Relaxed structures from a DFT study of these cases:
- a C dangling bond (backed by three Si) with P in place of the C near the interface of SiO2 on the polar faces of 4H-SiC
- a C dangling bond (backed by three Si) near the interface of SiO2 on the polar faces of 4H-SiC

They can include metastable forms and reference structures, such as a clean host or a free molecule. Learned potentials proposed many of the starting structures, and made any amorphous part.

A periodic cell (C90H7O63PSi120), relaxed in r2SCAN:
281
Lattice="11.0972 0 0 -0.4268 11.089 0 -0.8096 0.6209 25.9901" pbc="T T T"
P 1.857 2.403 0.196
C 4.087 4.667 0.51
C 4.976 1.615 0.634
C 3.165 7.607 0.629
C 7.959 1.033 0.743
C 0.947 5.345 0.728
C 6.16 6.868 0.697
C 8.262 9.021 0.698
C 2.328 10.522 0.747
C 10.817 0.087 0.757
C 9.959 3.059 0.789
C 7.015 3.892 0.787
C 9.166 6.07 0.816
C 0.172 8.298 0.801
C 5.299 9.806 0.775
Si 3.725 2.922 1.212
Si 2.747 5.848 1.176
Si 5.742 5.148 1.3
Si 4.871 8.079 1.327
Si 1.895 8.798 1.339
Si 7.026 10.316 1.267
Si 1.431 0.58 1.357
Si 6.61 2.168 1.356
Si 0.523 3.641 1.379
Si 8.708 4.324 1.398
Si -0.246 6.606 1.437
Si 7.844 7.325 1.355
Si 9.96 9.49 1.375
Si 4.035 11.034 1.352
Si 9.625 1.36 1.494
C 3.621 2.897 3.144
C 2.744 5.841 3.127
C 1.463 0.664 3.241
C 6.592 2.151 3.241
C 5.725 5.115 3.2
C 7.868 7.32 3.238
C 4.872 8.07 3.214
C 1.899 8.799 3.229
C 7.027 10.31 3.189
C 4.032 11.032 3.233
C 9.596 1.386 3.328
C 0.609 3.61 3.254
C 8.726 4.359 3.269
C -0.233 6.574 3.29
C 9.991 9.518 3.258
Si 3.181 1.176 3.838
Si 5.309 3.388 3.842
Si 2.337 4.122 3.807
Si 4.442 6.341 3.825
Si 6.584 8.571 3.837
Si 6.166 0.427 3.859
Si 0.205 1.892 3.908
Si 8.295 2.632 3.893
Si 10.435 4.847 3.894
Si 7.432 5.597 3.862
Si 1.489 7.069 3.852
Si 9.573 7.805 3.894
Si 3.601 9.304 3.861
Si 0.612 10.021 3.875
Si 8.719 10.749 3.897
C 3.18 1.172 5.748
C 5.309 3.381 5.744
C 2.339 4.122 5.725
C 4.449 6.343 5.73
C 1.488 7.072 5.748
C 6.585 8.565 5.738
C 6.166 0.416 5.753
C 0.198 1.896 5.786
C 8.294 2.631 5.773
C 10.439 4.849 5.771
C 7.438 5.597 5.752
C 9.579 7.807 5.775
C 3.603 9.303 5.757
C 0.617 10.029 5.771
C 8.719 10.754 5.779
Si 1.479 0.669 6.399
Si 9.577 1.395 6.387
Si 6.582 2.137 6.379
Si 3.608 2.891 6.383
Si 0.637 3.627 6.379
Si 8.724 4.361 6.378
Si 5.725 5.111 6.365
Si 2.758 5.842 6.381
Si -0.221 6.578 6.376
Si 7.86 7.328 6.369
Si 4.88 8.067 6.373
Si 1.903 8.797 6.389
Si 10.006 9.532 6.401
Si 7.011 10.278 6.398
Si 4.032 11.026 6.387
C 5.724 5.113 8.248
C 7.859 7.334 8.245
C 1.477 0.672 8.291
C 9.576 1.393 8.26
C 6.579 2.129 8.263
C 3.611 2.886 8.284
C 0.642 3.629 8.259
C 8.729 4.359 8.254
C 2.756 5.842 8.281
C -0.215 6.583 8.252
C 4.883 8.066 8.269
C 1.904 8.798 8.281
C 10.009 9.537 8.286
C 7.012 10.282 8.29
C 4.031 11.023 8.286
Si 6.99 3.86 8.845
Si 9.16 6.116 8.835
Si 7.873 0.92 8.921
Si 4.88 1.653 8.942
Si 1.908 2.402 8.927
Si 10.038 3.108 8.856
Si 4.031 4.609 8.922
Si 1.05 5.347 8.916
Si 6.161 6.833 8.896
Si 3.186 7.567 8.921
Si 0.196 8.303 8.908
Si 8.294 9.048 8.911
Si 5.306 9.786 8.926
Si 2.329 10.524 8.919
Si -0.665 11.268 8.913
C 10.05 3.098 10.719
C 6.984 3.851 10.696
C 9.161 6.122 10.685
C 7.877 0.925 10.832
C 1.906 2.411 10.835
C 4.036 4.611 10.83
C 1.05 5.345 10.827
C 6.165 6.832 10.793
C 3.191 7.569 10.828
C 0.192 8.298 10.799
C 8.295 9.048 10.806
C 5.308 9.786 10.831
C 2.326 10.526 10.809
C -0.668 11.277 10.806
C 4.879 1.653 10.873
Si 8.731 4.357 11.115
Si 1.472 0.677 11.419
Si 5.77 5.095 11.4
Si -0.259 6.564 11.409
Si 7.881 7.302 11.401
Si 1.896 8.802 11.429
Si 10.013 9.545 11.408
Si 9.586 1.428 11.463
Si 6.605 2.166 11.46
Si 3.6 2.903 11.508
Si 0.603 3.624 11.466
Si 2.763 5.846 11.465
Si 4.9 8.062 11.473
Si 7.019 10.282 11.451
Si 4.021 11 11.487
C 8.739 4.341 12.839
C 1.477 0.679 13.277
C 5.815 5.082 13.282
C -0.285 6.537 13.313
C 7.9 7.274 13.299
C 1.878 8.799 13.305
C 10.017 9.562 13.279
C 7.021 10.282 13.34
C 9.585 1.455 13.443
C 6.619 2.178 13.395
C 0.565 3.629 13.422
C 2.783 5.861 13.372
C 4.919 8.057 13.417
C 4.02 10.982 13.409
C 3.583 2.922 13.473
Si 7.636 5.441 13.814
Si 8.355 2.881 13.897
Si 10.195 4.795 13.867
Si 4.554 6.301 13.937
Si 1.421 7.075 13.912
Si 9.596 7.818 13.864
Si 0.618 10.048 13.901
Si 8.729 10.781 13.945
Si 6.169 0.429 13.977
Si 3.164 1.149 13.974
Si 0.227 1.876 14.006
Si 5.348 3.414 13.975
Si 6.662 8.53 13.979
Si 3.557 9.218 14.044
Si 2.247 4.197 14.057
C 8.719 4.41 15.164
H 1.261 7.149 15.359
O 9.538 7.952 15.496
O 0.674 10.216 15.548
O 6.056 0.433 15.594
O 2.963 1.028 15.607
O 5.513 3.625 15.608
O 4.794 6.165 15.567
O 6.988 8.569 15.613
O 8.734 10.526 15.578
O 0.436 1.664 15.667
O 1.997 4.482 15.675
O 3.332 8.943 15.662
Si 8.487 9.015 16.148
Si 1.537 0.548 16.237
H 8.698 4.451 16.25
Si 5.191 4.915 16.535
H 10.408 1.762 17.09
Si 2.404 5.133 17.113
O 2.45 6.75 17.109
Si 3.089 8.246 17.123
Si 6.224 0.75 17.155
O 7.45 1.788 17.316
O 3.885 4.568 17.424
O 6.283 5.284 17.663
O 8.758 8.968 17.716
O 4.887 1.456 17.756
O 4.553 8.179 17.795
O 1.232 11.508 17.838
O 10.02 1.534 17.947
O 6.086 10.409 17.878
O 2.105 9.11 18.075
O 1.507 4.582 18.342
Si 8.612 2.157 18.381
O 8.729 3.78 18.517
Si 5.585 9.069 18.649
O 8.958 6.487 18.701
Si 8.398 7.992 18.949
Si 1.49 10.328 18.95
O 6.785 8.068 19.059
Si 4.566 2.217 19.157
O 3.004 2.605 19.294
Si 5.894 5.041 19.261
O 5.503 3.484 19.42
Si 8.713 5.081 19.485
Si 1.892 3.705 19.666
H 4.842 5.935 19.734
O 0.077 10.005 19.652
O 8.169 1.451 19.77
O 4.856 9.554 19.993
O 7.24 5.235 20.141
O 0.538 2.996 20.204
O 2.513 10.676 20.179
O 4.982 1.164 20.302
O 9.055 8.589 20.285
O 9.814 4.873 20.642
Si 4.065 10.768 20.685
Si -0.992 9.692 20.822
O 2.441 4.657 20.89
Si 8.686 1.167 21.269
Si -0.508 3.606 21.298
O 9.28 10.996 21.304
O 9.526 2.482 21.724
O 1.037 6.696 21.756
O -0.225 9.028 22.086
O 7.373 0.91 22.197
Si 1.653 5.253 22.185
O 4.526 10.674 22.237
O 0.414 4.221 22.503
Si 0.176 7.629 22.762
Si 5.643 11.534 23.059
O 9.931 6.802 23.194
O 2.539 5.532 23.511
O 5.283 1.632 23.787
O 8.822 4.463 24.102
O 1.116 7.877 24.063
O 4.073 3.696 24.234
O 2.718 1.488 24.316
O 9.697 2.009 24.305
O 5.098 5.975 24.311
O 3.918 8.145 24.273
O 6.657 8.258 24.263
O 2.353 10.063 24.316
O 8.712 10.352 24.329
O 6.165 10.675 24.315
O -0.003 11.257 24.329
Si 9.554 5.895 24.471
Si 3.683 5.183 24.608
Si 4.117 2.191 24.731
Si 5.319 7.504 24.817
Si 2.421 8.521 24.767
Si 7.308 9.67 24.832
Si 1.506 11.293 24.887
Si 9.62 11.619 24.878
Si 8.767 3.123 25.044
O 7.409 2.155 25.338
O -0.132 5.736 25.295
O 8.493 6.762 25.353
H 6.244 4.502 25.683
H -0.659 8.864 25.696
H 4.456 10.434 25.672

A periodic cell (C90H7O63PSi120, charge +1, net moment 1 μB), relaxed in r2SCAN:
281
Lattice="11.0972 0 0 -0.4268 11.089 0 -0.8096 0.6209 25.9901" pbc="T T T"
P 1.856 2.409 0.187
C 4.087 4.67 0.501
C 4.973 1.618 0.627
C 3.166 7.612 0.618
C 10.818 0.087 0.748
C 7.959 1.035 0.728
C 0.944 5.339 0.707
C 6.162 6.87 0.688
C 8.264 9.023 0.688
C 2.327 10.527 0.737
C 9.959 3.057 0.779
C 7.014 3.893 0.776
C 9.171 6.067 0.798
C 0.175 8.298 0.791
C 5.298 9.809 0.765
Si 3.724 2.929 1.207
Si 2.75 5.858 1.169
Si 6.606 2.171 1.348
Si 5.741 5.153 1.293
Si 7.841 7.333 1.349
Si 4.871 8.084 1.319
Si 1.897 8.804 1.332
Si 7.023 10.32 1.256
Si 4.033 11.039 1.345
Si 1.429 0.584 1.35
Si 0.514 3.643 1.378
Si 8.705 4.325 1.39
Si -0.248 6.615 1.435
Si 9.958 9.493 1.369
Si 9.623 1.36 1.487
C 3.621 2.899 3.138
C 2.743 5.843 3.118
C 1.463 0.667 3.234
C 6.592 2.152 3.232
C 0.609 3.613 3.246
C 5.725 5.117 3.192
C 7.871 7.321 3.229
C 4.873 8.072 3.205
C 1.9 8.803 3.221
C 7.028 10.311 3.18
C 4.032 11.034 3.225
C 9.596 1.387 3.321
C 8.726 4.36 3.26
C -0.232 6.575 3.281
C 9.992 9.519 3.251
Si 3.181 1.179 3.834
Si 5.308 3.391 3.837
Si 2.337 4.126 3.802
Si 4.442 6.344 3.82
Si 1.491 7.074 3.847
Si 6.583 8.574 3.831
Si 6.165 0.429 3.854
Si 0.204 1.894 3.904
Si 8.293 2.634 3.888
Si 10.432 4.85 3.89
Si 7.43 5.599 3.857
Si 9.571 7.81 3.89
Si 3.601 9.308 3.856
Si 0.613 10.025 3.87
Si 8.718 10.752 3.892
C 6.166 0.417 5.746
C 3.18 1.174 5.741
C 5.309 3.382 5.736
C 2.34 4.124 5.718
C 7.438 5.598 5.745
C 4.449 6.345 5.722
C 1.488 7.074 5.741
C 6.586 8.567 5.73
C 0.199 1.898 5.779
C 8.294 2.633 5.766
C 10.439 4.851 5.765
C 9.58 7.809 5.768
C 3.604 9.305 5.75
C 0.618 10.031 5.765
C 8.72 10.756 5.772
Si 1.48 0.67 6.395
Si 9.578 1.396 6.383
Si 6.583 2.138 6.376
Si 3.609 2.892 6.379
Si 0.638 3.628 6.375
Si 8.724 4.362 6.374
Si 5.725 5.112 6.36
Si 2.759 5.843 6.377
Si -0.219 6.58 6.373
Si 7.861 7.329 6.365
Si 4.88 8.068 6.369
Si 1.905 8.799 6.386
Si 10.008 9.534 6.398
Si 7.012 10.279 6.394
Si 4.033 11.027 6.384
C 8.729 4.361 8.248
C 5.723 5.115 8.242
C -0.215 6.585 8.247
C 7.859 7.337 8.238
C 1.477 0.674 8.285
C 9.576 1.395 8.255
C 6.579 2.13 8.257
C 3.611 2.889 8.279
C 0.642 3.631 8.254
C 2.756 5.844 8.275
C 4.884 8.067 8.263
C 1.905 8.8 8.275
C 10.009 9.539 8.28
C 7.012 10.283 8.284
C 4.032 11.025 8.281
Si 6.991 3.86 8.841
Si 9.161 6.118 8.832
Si 7.873 0.92 8.919
Si 4.881 1.654 8.94
Si 1.909 2.403 8.926
Si 10.039 3.109 8.855
Si 4.032 4.61 8.92
Si 1.052 5.349 8.914
Si 6.162 6.834 8.893
Si 3.187 7.568 8.919
Si 0.197 8.304 8.906
Si 8.296 9.05 8.908
Si 5.307 9.787 8.924
Si 2.33 10.525 8.917
Si -0.664 11.269 8.911
C 10.051 3.099 10.716
C 6.983 3.852 10.691
C 9.161 6.124 10.68
C 7.877 0.927 10.828
C 1.906 2.414 10.831
C 4.036 4.613 10.825
C 1.05 5.347 10.823
C 6.164 6.834 10.788
C 3.191 7.572 10.823
C 0.192 8.3 10.794
C 8.295 9.05 10.801
C 5.308 9.788 10.826
C 2.326 10.528 10.804
C -0.669 11.279 10.801
C 4.878 1.655 10.868
Si 8.728 4.362 11.113
Si 1.47 0.681 11.419
Si 5.768 5.098 11.4
Si -0.26 6.567 11.41
Si 7.879 7.305 11.401
Si 1.894 8.805 11.43
Si 10.011 9.549 11.408
Si 9.585 1.431 11.465
Si 6.603 2.169 11.461
Si 3.599 2.907 11.509
Si 0.602 3.628 11.468
Si 2.762 5.849 11.466
Si 4.899 8.066 11.474
Si 7.018 10.285 11.451
Si 4.019 11.003 11.488
C 8.742 4.339 12.836
C 1.478 0.681 13.273
C 5.817 5.083 13.277
C -0.285 6.538 13.309
C 7.901 7.274 13.294
C 1.878 8.8 13.302
C 10.017 9.562 13.275
C 7.021 10.283 13.336
C 9.585 1.456 13.439
C 6.62 2.179 13.391
C 0.566 3.63 13.417
C 2.784 5.863 13.369
C 4.92 8.058 13.413
C 4.02 10.983 13.406
C 3.584 2.925 13.469
Si 7.636 5.442 13.814
Si 8.354 2.883 13.899
Si 10.195 4.798 13.868
Si 4.555 6.303 13.938
Si 1.42 7.078 13.913
Si 9.595 7.82 13.865
Si 0.618 10.05 13.901
Si 8.729 10.782 13.945
Si 6.168 0.431 13.978
Si 3.164 1.151 13.974
Si 0.227 1.878 14.007
Si 5.348 3.417 13.977
Si 6.662 8.532 13.98
Si 3.556 9.22 14.046
Si 2.247 4.2 14.059
C 8.717 4.413 15.162
H 1.259 7.152 15.359
O 9.537 7.954 15.494
O 0.672 10.22 15.545
O 6.055 0.434 15.591
O 2.962 1.03 15.604
O 5.514 3.629 15.605
O 4.796 6.166 15.564
O 6.989 8.571 15.61
O 8.734 10.527 15.575
O 0.437 1.668 15.664
O 1.992 4.485 15.672
O 3.33 8.943 15.659
Si 1.537 0.551 16.239
H 8.695 4.456 16.248
Si 8.487 9.017 16.151
Si 5.189 4.917 16.537
H 10.415 1.775 17.102
Si 2.4 5.135 17.113
O 2.446 6.752 17.102
Si 3.087 8.247 17.124
Si 6.226 0.751 17.156
O 7.455 1.788 17.308
O 3.881 4.568 17.418
O 6.28 5.287 17.663
O 8.758 8.971 17.716
O 4.89 1.461 17.754
O 4.551 8.18 17.79
O 1.232 11.512 17.837
O 6.085 10.409 17.874
O 10.022 1.537 17.953
O 2.101 9.113 18.071
O 1.502 4.581 18.338
Si 8.611 2.162 18.378
O 8.728 3.784 18.508
Si 5.584 9.069 18.646
O 8.959 6.49 18.696
Si 8.396 7.993 18.949
Si 1.487 10.33 18.948
O 6.784 8.068 19.054
Si 4.566 2.219 19.156
O 3.003 2.604 19.291
Si 5.893 5.044 19.263
O 5.5 3.488 19.421
Si 8.712 5.084 19.479
O 0.072 10.011 19.646
Si 1.89 3.704 19.662
H 4.841 5.938 19.735
O 8.163 1.46 19.768
O 4.854 9.553 19.99
O 7.241 5.238 20.14
O 0.538 2.995 20.205
O 2.51 10.675 20.178
O 4.981 1.164 20.3
O 9.053 8.592 20.285
O 9.814 4.875 20.636
Si 4.063 10.767 20.678
Si -0.997 9.699 20.814
O 2.439 4.659 20.884
Si 8.684 1.173 21.264
Si -0.51 3.609 21.292
O 9.275 11.001 21.303
O 9.524 2.487 21.726
O 1.039 6.704 21.748
O -0.227 9.04 22.081
O 7.373 0.915 22.198
Si 1.649 5.257 22.173
O 4.523 10.672 22.234
O 0.408 4.231 22.5
Si 0.177 7.639 22.747
Si 5.641 11.532 23.049
O 9.932 6.809 23.183
O 2.535 5.538 23.506
O 5.28 1.625 23.788
O 8.82 4.466 24.096
O 1.113 7.887 24.055
O 4.075 3.699 24.228
O 2.706 1.502 24.314
O 9.7 2.01 24.301
O 5.102 5.975 24.305
O 3.921 8.146 24.265
O 6.665 8.253 24.259
O 2.365 10.071 24.311
O 8.713 10.35 24.322
O 6.161 10.672 24.31
O -0.002 11.253 24.322
Si 9.553 5.897 24.449
Si 3.683 5.186 24.592
Si 4.113 2.193 24.718
Si 5.321 7.505 24.803
Si 2.423 8.525 24.751
Si 7.308 9.671 24.818
Si 1.507 11.295 24.874
Si 9.621 11.616 24.864
Si 8.767 3.122 25.03
O 7.409 2.153 25.33
O -0.136 5.757 25.29
O 8.501 6.765 25.348
H 6.241 4.502 25.672
H -0.656 8.863 25.686
H 4.456 10.438 25.662

A periodic cell (C90H7O63PSi120), relaxed in HSE06:
281
Lattice="11.0972 0 0 -0.4268 11.089 0 -0.8096 0.6209 25.9901" pbc="T T T"
P 1.857 2.4 0.217
C 4.084 4.666 0.519
C 4.979 1.615 0.65
C 3.162 7.608 0.641
C 0.945 5.345 0.738
C 6.156 6.869 0.712
C 8.259 9.026 0.711
C 10.818 0.09 0.778
C 7.963 1.04 0.752
C 9.96 3.061 0.811
C 7.014 3.894 0.801
C 9.167 6.072 0.819
C 0.171 8.301 0.818
C 5.301 9.809 0.787
C 2.328 10.524 0.767
Si 3.728 2.922 1.225
Si 2.745 5.848 1.189
Si 5.739 5.148 1.311
Si 4.869 8.082 1.339
Si 7.026 10.324 1.281
Si 1.431 0.58 1.377
Si 6.612 2.171 1.373
Si 0.524 3.643 1.398
Si 8.707 4.328 1.411
Si 7.843 7.326 1.363
Si 1.894 8.799 1.355
Si 9.958 9.491 1.39
Si 4.036 11.036 1.367
Si 9.626 1.362 1.513
Si -0.246 6.606 1.451
C 2.744 5.841 3.134
C 3.622 2.897 3.153
C 5.723 5.116 3.209
C 7.868 7.321 3.245
C 4.871 8.071 3.223
C 1.899 8.8 3.241
C 7.027 10.312 3.199
C 4.032 11.034 3.244
C 1.463 0.664 3.255
C 9.596 1.387 3.344
C 6.591 2.152 3.253
C 0.61 3.611 3.267
C 8.726 4.36 3.28
C -0.233 6.575 3.301
C 9.99 9.519 3.27
Si 3.181 1.177 3.847
Si 2.338 4.123 3.815
Si 4.441 6.342 3.831
Si 6.584 8.573 3.842
Si 6.166 0.428 3.868
Si 0.206 1.893 3.918
Si 8.294 2.634 3.902
Si 5.308 3.389 3.85
Si 10.435 4.848 3.902
Si 7.43 5.599 3.868
Si 1.489 7.069 3.859
Si 9.572 7.805 3.901
Si 3.601 9.306 3.869
Si 0.611 10.021 3.884
Si 8.719 10.749 3.907
C 5.308 3.381 5.747
C 2.34 4.122 5.727
C 4.448 6.344 5.732
C 6.584 8.566 5.739
C 6.165 0.416 5.757
C 3.18 1.173 5.752
C 0.198 1.896 5.792
C 8.293 2.632 5.778
C 10.438 4.849 5.776
C 7.437 5.597 5.755
C 1.488 7.072 5.751
C 9.579 7.807 5.778
C 3.603 9.304 5.761
C 0.617 10.028 5.776
C 8.719 10.754 5.784
Si 1.479 0.668 6.401
Si 9.576 1.395 6.386
Si 6.581 2.137 6.38
Si 3.608 2.891 6.384
Si 0.638 3.627 6.379
Si 8.723 4.361 6.378
Si 5.724 5.112 6.364
Si 2.758 5.842 6.382
Si -0.22 6.578 6.375
Si 7.859 7.329 6.367
Si 4.879 8.067 6.373
Si 1.903 8.797 6.39
Si 10.006 9.532 6.402
Si 7.01 10.277 6.399
Si 4.032 11.027 6.389
C 5.722 5.113 8.244
C -0.214 6.583 8.247
C 7.858 7.335 8.239
C 1.477 0.671 8.289
C 9.575 1.392 8.256
C 6.578 2.127 8.26
C 3.611 2.886 8.282
C 0.643 3.628 8.255
C 8.728 4.359 8.252
C 2.756 5.841 8.278
C 4.883 8.065 8.265
C 1.904 8.797 8.278
C 10.009 9.536 8.283
C 7.011 10.281 8.287
C 4.031 11.022 8.284
Si 10.039 3.106 8.848
Si 6.988 3.859 8.835
Si 9.16 6.117 8.825
Si 7.872 0.919 8.915
Si 4.88 1.653 8.939
Si 1.908 2.402 8.923
Si 4.03 4.608 8.916
Si 1.05 5.346 8.91
Si 6.16 6.833 8.889
Si 3.186 7.566 8.915
Si 0.196 8.302 8.901
Si 8.294 9.048 8.904
Si 5.305 9.786 8.921
Si 2.329 10.524 8.914
Si -0.666 11.268 8.907
C 10.052 3.094 10.706
C 6.981 3.848 10.683
C 9.161 6.122 10.67
C 7.877 0.924 10.823
C 1.907 2.41 10.826
C 4.036 4.609 10.82
C 1.05 5.342 10.816
C 6.163 6.831 10.782
C 3.191 7.568 10.818
C 0.192 8.296 10.788
C 8.294 9.046 10.795
C 5.307 9.785 10.822
C 2.326 10.525 10.8
C -0.669 11.275 10.796
C 4.878 1.651 10.865
Si 8.731 4.355 11.088
Si 1.471 0.676 11.405
Si 6.604 2.165 11.448
Si 5.77 5.093 11.385
Si -0.259 6.561 11.394
Si 7.88 7.3 11.385
Si 1.895 8.799 11.416
Si 10.012 9.543 11.392
Si 7.018 10.281 11.437
Si 9.586 1.426 11.451
Si 3.599 2.902 11.498
Si 0.602 3.622 11.455
Si 2.763 5.843 11.451
Si 4.899 8.061 11.461
Si 4.02 10.999 11.478
C 8.739 4.337 12.81
C 1.476 0.677 13.26
C 5.817 5.081 13.262
C -0.286 6.53 13.292
C 7.9 7.268 13.278
C 1.878 8.796 13.289
C 10.016 9.557 13.259
C 7.019 10.28 13.324
C 9.582 1.452 13.426
C 6.62 2.177 13.377
C 0.563 3.626 13.406
C 2.784 5.859 13.354
C 4.919 8.055 13.4
C 4.019 10.98 13.399
C 3.581 2.922 13.458
Si 10.192 4.791 13.839
Si 7.638 5.435 13.786
Si 9.595 7.813 13.84
Si 8.355 2.881 13.869
Si 4.556 6.298 13.916
Si 1.42 7.071 13.89
Si 0.618 10.045 13.879
Si 8.729 10.774 13.924
Si 6.169 0.43 13.962
Si 3.161 1.147 13.957
Si 0.225 1.872 13.988
Si 5.348 3.415 13.955
Si 2.245 4.197 14.038
Si 6.664 8.526 13.955
Si 3.556 9.214 14.029
C 8.719 4.406 15.126
H 1.261 7.142 15.337
O 4.796 6.162 15.543
O 9.54 7.942 15.469
O 0.67 10.213 15.523
O 6.065 0.445 15.578
O 2.952 1.026 15.586
O 0.429 1.655 15.646
O 5.514 3.63 15.584
O 6.993 8.56 15.584
O 3.329 8.938 15.646
O 8.736 10.511 15.553
O 1.991 4.486 15.653
Si 8.489 9.001 16.119
Si 1.529 0.541 16.214
H 8.701 4.447 16.211
Si 5.187 4.915 16.511
Si 6.221 0.752 17.142
H 10.403 1.774 17.067
Si 2.402 5.137 17.088
O 2.447 6.751 17.08
Si 3.081 8.246 17.106
O 7.452 1.775 17.32
O 3.881 4.571 17.395
O 6.271 5.279 17.645
O 4.888 1.466 17.738
O 8.753 8.945 17.685
O 4.535 8.191 17.793
O 1.225 11.49 17.814
O 10.024 1.559 17.928
O 6.065 10.409 17.861
O 2.086 9.097 18.056
O 1.513 4.595 18.324
Si 8.614 2.16 18.374
O 8.714 3.782 18.503
Si 5.577 9.073 18.639
O 8.949 6.481 18.704
Si 8.391 7.988 18.93
Si 1.485 10.318 18.932
O 6.781 8.076 19.039
Si 4.555 2.221 19.137
Si 5.879 5.04 19.24
O 2.995 2.612 19.272
O 5.485 3.488 19.406
Si 8.696 5.074 19.48
Si 1.891 3.717 19.648
H 4.829 5.938 19.711
O 0.081 10.008 19.654
O 8.194 1.457 19.769
O 4.867 9.559 19.991
O 7.22 5.232 20.124
O 0.536 3.013 20.181
O 2.519 10.663 20.151
O 4.966 1.167 20.279
O 9.053 8.594 20.257
O 9.787 4.85 20.642
Si 4.065 10.771 20.669
Si -0.995 9.682 20.812
O 2.442 4.662 20.873
Si 8.695 1.16 21.268
Si -0.505 3.599 21.287
O 9.271 10.977 21.303
O 9.555 2.458 21.729
O 1.044 6.688 21.765
O -0.237 9.003 22.073
O 7.373 0.919 22.188
Si 1.661 5.243 22.177
O 4.527 10.692 22.221
O 0.422 4.214 22.483
Si 0.181 7.619 22.767
Si 5.645 11.539 23.052
O 9.946 6.789 23.216
O 2.547 5.506 23.506
O 5.282 1.62 23.801
O 8.826 4.462 24.132
O 1.126 7.883 24.059
O 2.718 1.495 24.341
O 9.694 2.01 24.331
O 4.096 3.695 24.256
O 5.091 5.984 24.325
O 3.916 8.152 24.292
O 6.656 8.259 24.291
O 2.348 10.07 24.339
O 6.17 10.671 24.299
O 8.714 10.357 24.358
O -0.003 11.266 24.353
Si 9.56 5.89 24.494
Si 3.685 5.178 24.616
Si 4.122 2.189 24.746
Si 5.313 7.509 24.835
Si 2.419 8.528 24.78
Si 7.306 9.676 24.845
Si 1.505 11.302 24.91
Si 9.621 11.623 24.903
Si 8.769 3.122 25.07
O -0.133 5.735 25.324
O 7.413 2.158 25.37
O 8.502 6.756 25.373
H 6.241 4.503 25.698
H -0.661 8.869 25.714
H 4.461 10.439 25.685
